Relaxed crystal structures

Li3InO3 (P-31c), relaxed in r2SCAN:
{"group": "P-31c", "cell": {"a": 5.618, "c": 10.279}, "sites": [["Li", "12i", 0.054, 0.3709, 0.5696], ["In", "2a", 0, 0, 0.25], ["In", "2c", "1/3", "2/3", 0.25], ["O", "12i", 0.0406, 0.3376, 0.3775]]}

Li3CuO3 (P42/mnm), relaxed in r2SCAN:
{"group": "P4_2/mnm", "cell": {"a": 8.68, "c": 3.635}, "sites": [["Cu", "4f", 0.1132, 0.1132, 0], ["O", "4g", 0.0945, 0.9055, 0], ["O", "8i", 0.3292, 0.0988, 0], ["Li", "4d", 0, 0.5, 0.25], ["Li", "8i", 0.3008, 0.8772, 0]]}

Li3CuO3 (P42/mnm), relaxed in r2SCAN:
{"group": "P4_2/mnm", "cell": {"a": 8.654, "c": 3.565}, "sites": [["Cu", "4f", 0.1133, 0.1133, 0], ["O", "4g", 0.1015, 0.8985, 0], ["O", "8i", 0.3226, 0.1123, 0], ["Li", "4f", 0.3331, 0.3331, 0], ["Li", "8i", 0.3597, 0.8969, 0]]}

Li3RhO3 (P-31c), relaxed in r2SCAN:
{"group": "P-31c", "cell": {"a": 5.509, "c": 9.512}, "sites": [["Li", "12i", 0.0512, 0.373, 0.5826], ["Rh", "2a", 0, 0, 0.25], ["Rh", "2c", "1/3", "2/3", 0.25], ["O", "12i", 0.0354, 0.3385, 0.3706]]}

Li3RhO3 (P1), relaxed in r2SCAN:
{"group": "P1", "cell": {"a": 5.375, "b": 5.396, "c": 5.796, "alpha": 89.7, "beta": 63.25, "gamma": 120.43}, "sites": [["Rh", "1a", 0.3333, 0.6667, 0], ["Rh", "1a", 0.6657, 0.3408, -0.0017], ["O", "1a", 0.2037, 0.9342, 0.2087], ["O", "1a", 0.8324, 0.2721, 0.2442], ["O", "1a", 0.4935, 0.5732, 0.2448], ["O", "1a", 0.798, 0.0815, 0.773], ["O", "1a", 0.1604, 0.7316, 0.7702], ["O", "1a", 0.4827, 0.4172, 0.778], ["Li", "1a", -0.033, -0.0401, -0.0227], ["Li", "1a", 0.398, 0.8697, 0.3787], ["Li", "1a", 0.779, 0.588, 0.3859], ["Li", "1a", 0.0547, 0.1658, 0.3736], ["Li", "1a", 0.5475, 0.1273, 0.6502], ["Li", "1a", 0.2257, 0.429, 0.6467]]}

Li3CoO3 (P1), relaxed in r2SCAN:
{"group": "P1", "cell": {"a": 5.118, "b": 5.133, "c": 5.67, "alpha": 89.61, "beta": 64.1, "gamma": 120.32}, "sites": [["Co", "1a", 0.3333, 0.6667, 0], ["Co", "1a", 0.6643, 0.339, 0.0001], ["O", "1a", 0.2179, 0.9377, 0.197], ["O", "1a", 0.8373, 0.2783, 0.2341], ["O", "1a", 0.4889, 0.5654, 0.2361], ["O", "1a", 0.7815, 0.0741, 0.7866], ["O", "1a", 0.1482, 0.7161, 0.7834], ["O", "1a", 0.4942, 0.4321, 0.7864], ["Li", "1a", -0.0354, -0.0367, -0.0105], ["Li", "1a", 0.396, 0.8638, 0.3827], ["Li", "1a", 0.7811, 0.5895, 0.3856], ["Li", "1a", 0.0495, 0.1611, 0.3777], ["Li", "1a", 0.5371, 0.125, 0.6562], ["Li", "1a", 0.2228, 0.4205, 0.6504]]}

Li3RuO3 (P1), relaxed in r2SCAN:
{"group": "P1", "cell": {"a": 5.157, "b": 5.158, "c": 5.931, "alpha": 86.95, "beta": 63.33, "gamma": 115.54}, "sites": [["Ru", "1a", 0.3553, 0.7107, 0], ["Ru", "1a", 0.656, 0.41, 0.0007], ["O", "1a", 0.2056, 0.9829, 0.1998], ["O", "1a", 0.8363, 0.3139, 0.2362], ["O", "1a", 0.4883, 0.6307, 0.2681], ["O", "1a", 0.8061, 0.1448, 0.7848], ["O", "1a", 0.1645, 0.7942, 0.7825], ["O", "1a", 0.5022, 0.477, 0.7515], ["Li", "1a", -0.0221, 0.0361, -0.0013], ["Li", "1a", 0.3967, 0.9357, 0.3877], ["Li", "1a", 0.7915, 0.6382, 0.3763], ["Li", "1a", 0.0541, 0.2109, 0.3924], ["Li", "1a", 0.5473, 0.1678, 0.6507], ["Li", "1a", 0.22, 0.4867, 0.6492]]}

Li3AuO3 (P42/mnm), relaxed in r2SCAN:
{"group": "P4_2/mnm", "cell": {"a": 9.11, "c": 3.56}, "sites": [["Au", "4f", 0.1181, 0.1181, 0], ["O", "4g", 0.1069, 0.8931, 0], ["O", "8i", 0.3363, 0.119, 0], ["Li", "4f", 0.3325, 0.3325, 0], ["Li", "8i", 0.3588, 0.9083, 0]]}

Li3RhO3 (Cm), relaxed in r2SCAN:
{"group": "Cm", "cell": {"a": 15.995, "b": 3.115, "c": 4.956, "beta": 90.49}, "sites": [["Rh", "2a", 0.6667, 0, 0], ["Rh", "2a", 0.3351, 0, -0.0032], ["O", "2a", 0.1136, 0, 0.2106], ["O", "2a", 0.7818, 0, 0.2072], ["O", "2a", 0.4423, 0, 0.2377], ["O", "2a", 0.8835, 0, 0.7597], ["O", "2a", 0.5633, 0, 0.738], ["O", "2a", 0.2231, 0, 0.7836], ["Li", "2a", 0.0059, 0, -0.015], ["Li", "2a", 0.8944, 0, 0.3582], ["Li", "2a", 0.5525, 0, 0.3353], ["Li", "2a", 0.1179, 0, 0.6039], ["Li", "2a", 0.7666, 0, 0.5832], ["Li", "2a", 0.4493, 0, 0.6552]]}

Li3RhO3 (P-1), relaxed in r2SCAN:
{"group": "P-1", "cell": {"a": 10.753, "b": 5.409, "c": 5.792, "alpha": 89.51, "beta": 63.36, "gamma": 120.41}, "sites": [["Rh", "2i", 0.9176, 0.6615, -0.0008], ["Rh", "2i", 0.4163, 0.6644, 0.0029], ["O", "2i", 0.8511, 0.9226, 0.2247], ["O", "2i", 0.3516, 0.9314, 0.209], ["O", "2i", 0.168, 0.276, 0.2444], ["O", "2i", 0.6662, 0.2686, 0.234], ["O", "2i", 1.0107, 0.5888, 0.2236], ["O", "2i", 0.4943, 0.5658, 0.2428], ["Li", "2i", 0.7544, 0.0458, 0.0445], ["Li", "2i", 0.9795, 0.8803, 0.3451], ["Li", "2i", 0.4466, 0.8645, 0.3812], ["Li", "2i", 0.1393, 0.5863, 0.3875], ["Li", "2i", 0.6369, 0.5736, 0.3521], ["Li", "2i", 0.2766, 0.1619, 0.3763]]}
